Relaxed structures: P-3m1 La2O3(0001) on P63/mmc MoTe2(0001)

3 cells of La2O3(0001) on 4 of MoTe2(0001), with [01-10] along [11-20]; the film is strained by +4.3% and +4.3% in the plane and −5.9% along its normal. The learned potential PET-MAD placed the film on the substrate, for up to three pairs of terminations. DFT then relaxed up to 6 Å on each side of the interface, with the rest of the substrate held and the rest of the film rigid, and the same atoms of each slab alone.

The interface (18 La, 16 Mo, 27 O and 32 Te atoms), relaxed in r2SCAN+rVV10:
93
Lattice="7.0916 0 0 -3.5458 6.1415 0 0 0 57.6" pbc="T T F"
Te 1.768 1.024 7.18
Te 5.314 1.024 7.18
Te -0.005 4.094 7.18
Te 3.541 4.094 7.18
Mo -0.007 2.048 8.97
Mo 3.539 2.048 8.97
Mo -1.78 5.119 8.97
Mo 1.766 5.119 8.97
Te 1.767 1.024 10.763
Te 5.313 1.024 10.763
Te -0.006 4.094 10.763
Te 3.54 4.094 10.763
Te 0 2.047 14.241
Te 3.546 2.047 14.241
Te -1.773 5.118 14.241
Te 1.773 5.118 14.241
Mo 1.773 1.024 16.037
Mo 5.319 1.024 16.037
Mo 0 4.094 16.037
Mo 3.546 4.094 16.037
Te 0 2.047 17.832
Te 3.546 2.047 17.832
Te -1.773 5.118 17.832
Te 1.773 5.118 17.832
Te 1.773 1.024 21.361
Te 5.319 1.024 21.361
Te 0 4.094 21.361
Te 3.546 4.094 21.361
Mo 0 2.047 23.156
Mo 3.546 2.047 23.156
Mo -1.773 5.118 23.156
Mo 1.773 5.118 23.156
Te 1.773 1.024 24.952
Te 5.319 1.024 24.952
Te 0 4.094 24.952
Te 3.546 4.094 24.952
Te 0.002 2.039 28.452
Te 3.55 2.045 28.451
Te -1.767 5.109 28.451
Te 1.774 5.114 28.46
Mo 1.778 1.016 30.244
Mo 5.32 1.026 30.249
Mo -0.001 4.082 30.249
Mo 3.554 4.089 30.247
Te 0.012 2.033 32.04
Te 3.541 2.043 32.038
Te -1.767 5.117 32.04
Te 1.775 5.115 32.038
O 1.85 0.949 34.855
O -1.696 2.996 35.001
La -0.422 1.034 35.59
La 3.061 2.874 35.594
La -0.63 5.078 35.589
O 1.855 5.041 35.701
O 3.962 1.198 37.002
O 0.575 2.649 37.001
O -2.525 5.135 37.003
La 1.854 0.945 38.431
La -1.692 2.994 38.426
La 1.853 5.042 38.385
O 6.511 0.898 39.001
O 3.028 3.079 39
O -0.433 5.004 39.002
O 1.853 0.946 40.804
O -1.692 2.993 40.804
O 1.853 5.04 40.804
La -0.508 0.946 41.391
La 3.038 2.993 41.391
La -0.508 5.04 41.391
O 4.217 0.944 42.778
O 0.671 2.991 42.778
O -2.875 5.038 42.778
La 1.857 0.946 44.165
La -1.689 2.993 44.165
La 1.857 5.04 44.165
O -0.508 0.945 44.755
O 3.038 2.992 44.755
O -0.508 5.04 44.755
O 1.857 0.947 46.518
O -1.689 2.995 46.518
O 1.857 5.042 46.518
La -0.508 0.943 47.118
La 3.038 2.99 47.118
La -0.508 5.037 47.118
O 4.226 0.953 48.473
O 0.68 3 48.473
O -2.866 5.047 48.473
La 1.862 0.942 49.905
La -1.684 2.989 49.905
La 1.862 5.036 49.905
O -0.502 0.945 50.418
O 3.044 2.992 50.418
O -0.502 5.039 50.418

The strained slab of P-3m1 La2O3(0001) alone (18 La and 27 O atoms), relaxed in r2SCAN+rVV10:
45
Lattice="7.0916 0 0 -3.5458 6.1415 0 0 0 28.8" pbc="T T F"
O 1.87 5.021 6.609
O 1.871 0.93 6.902
La 6.6 0.798 7.407
O -1.682 2.983 7.413
La 2.934 3.037 7.408
La -0.385 5.096 7.404
O 4.22 0.575 8.814
O 0.998 3.132 8.822
O 3.936 5.228 8.82
La 1.866 0.932 10.242
La -1.672 2.978 10.204
La 1.868 5.024 10.255
O -0.481 1.028 10.824
O 3.13 2.918 10.817
O -0.584 4.99 10.82
O 1.868 0.932 12.624
O -1.677 2.979 12.624
O 1.868 5.026 12.624
La -0.493 0.932 13.211
La 3.053 2.979 13.211
La -0.493 5.026 13.211
O 4.232 0.93 14.598
O 0.686 2.977 14.598
O -2.86 5.024 14.598
La 1.872 0.932 15.985
La -1.674 2.979 15.985
La 1.872 5.026 15.985
O -0.493 0.931 16.575
O 3.053 2.978 16.575
O -0.493 5.025 16.575
O 1.872 0.933 18.338
O -1.674 2.981 18.338
O 1.872 5.028 18.338
La -0.493 0.929 18.938
La 3.053 2.976 18.938
La -0.493 5.023 18.938
O 4.241 0.939 20.293
O 0.695 2.986 20.293
O -2.851 5.033 20.293
La 1.877 0.928 21.725
La -1.669 2.975 21.725
La 1.877 5.022 21.725
O -0.486 0.93 22.238
O 3.059 2.978 22.238
O -0.487 5.025 22.238
